Relaxed crystal structures

Ba2SrIrO6 (C2/m), relaxed in PBE:
{"group": "C2/m", "cell": {"a": 10.462, "b": 6.053, "c": 6.162, "beta": 124.84}, "sites": [["Ba", "4i", 0.2461, 0, 0.7385], ["Sr", "2a", 0, 0, 0], ["Ir", "2d", 0, 0.5, 0.5], ["O", "4i", 0.2793, 0, 0.2117], ["O", "8j", 0.0379, 0.2731, 0.3184]]}

SrMoO4 (I41/a), relaxed in PBE:
{"group": "I4_1/a", "origin": 2, "cell": {"a": 5.463, "c": 12.197}, "sites": [["Sr", "4b", 0, 0.25, 0.625], ["Mo", "4a", 0, 0.25, 0.125], ["O", "16f", 0.1335, 0.0121, 0.2054]]}

Sr3MoO6 (P21/c), no spin, relaxed in PBE:
{"group": "P2_1/n", "cell": {"a": 5.849, "b": 6.106, "c": 8.406, "beta": 89.82}, "sites": [["Mo", "2a", 0, 0, 0], ["Sr", "2d", 0, 0, 0.5], ["Sr", "4e", 0.5145, 0.9477, 0.245], ["O", "4e", 0.1032, 0.0472, 0.2168], ["O", "4e", 0.7308, 0.1733, 0.0455], ["O", "4e", 0.166, 0.263, 0.9345]]}

SrSb2O6 (P-31m), relaxed in PBE:
{"group": "P-31m", "cell": {"a": 5.356, "c": 5.456}, "sites": [["Sr", "1a", 0, 0, 0], ["Sb", "2d", "1/3", "2/3", 0.5], ["O", "6k", 0.3769, 0, 0.2938]]}

SrWO4 (I41/a), relaxed in PBE:
{"group": "I4_1/a", "origin": 2, "cell": {"a": 5.487, "c": 12.133}, "sites": [["Sr", "4b", 0, 0.25, 0.625], ["W", "4a", 0, 0.25, 0.125], ["O", "16f", 0.137, 0.0133, 0.2067]]}

SrAu2O4 (I41/a), relaxed in PBE:
{"group": "I4_1/a", "origin": 2, "cell": {"a": 6.295, "c": 10.266}, "sites": [["Sr", "4b", 0, 0.25, 0.625], ["Au", "8c", 0, 0, 0], ["O", "16f", 0.1536, 0.9699, 0.1726]]}

SrNpO4 (R-3m), relaxed in PBE:
{"group": "R-3m", "cell": {"a": 3.937, "c": 18.554}, "sites": [["Np", "3a", 0, 0, 0], ["Sr", "3b", 0, 0, 0.5], ["O", "6c", 0, 0, 0.1062], ["O", "6c", 0, 0, 0.3597]]}

SrCrO4 (I41/a), relaxed in PBE:
{"group": "I4_1/a", "origin": 2, "cell": {"a": 5.245, "c": 12.51}, "sites": [["Sr", "4b", 0, 0.25, 0.625], ["Cr", "4a", 0, 0.25, 0.125], ["O", "16f", 0.1063, 0.0101, 0.1988]]}

SrPd3O4 (Pm-3n), relaxed in PBE:
{"group": "Pm-3n", "cell": {"a": 5.9}, "sites": [["Sr", "2a", 0, 0, 0], ["Pd", "6c", 0.25, 0, 0.5], ["O", "8e", 0.25, 0.25, 0.25]]}

SrAs2O6 (P-31m), relaxed in PBE:
{"group": "P-31m", "cell": {"a": 4.942, "c": 5.499}, "sites": [["Sr", "1a", 0, 0, 0], ["As", "2d", "1/3", "2/3", 0.5], ["O", "6k", 0.3835, 0, 0.3079]]}

SrTcO4 (I41/a), relaxed in PBE:
{"group": "I4_1/a", "origin": 2, "cell": {"a": 5.462, "c": 12.212}, "sites": [["Sr", "4b", 0, 0.25, 0.625], ["Tc", "4a", 0, 0.25, 0.125], ["O", "16f", 0.1342, 0.0045, 0.1999]]}

LiSr2ReO6 (I4/m), relaxed in PBE:
{"group": "I4/m", "cell": {"a": 5.59, "c": 8.05}, "sites": [["Re", "2a", 0, 0, 0], ["Li", "2b", 0, 0, 0.5], ["Sr", "4d", 0, 0.5, 0.25], ["O", "4e", 0, 0, 0.2353], ["O", "8h", 0.2794, 0.1898, 0]]}

SrTc2O8 (P-3m1), no spin, relaxed in PBE:
{"group": "P-3m1", "cell": {"a": 6.476, "c": 6.88}, "sites": [["Sr", "1a", 0, 0, 0], ["Tc", "2d", "1/3", "2/3", 0.2822], ["O", "2d", "1/3", "2/3", 0.5292], ["O", "6i", 0.1878, 0.8122, 0.1981]]}
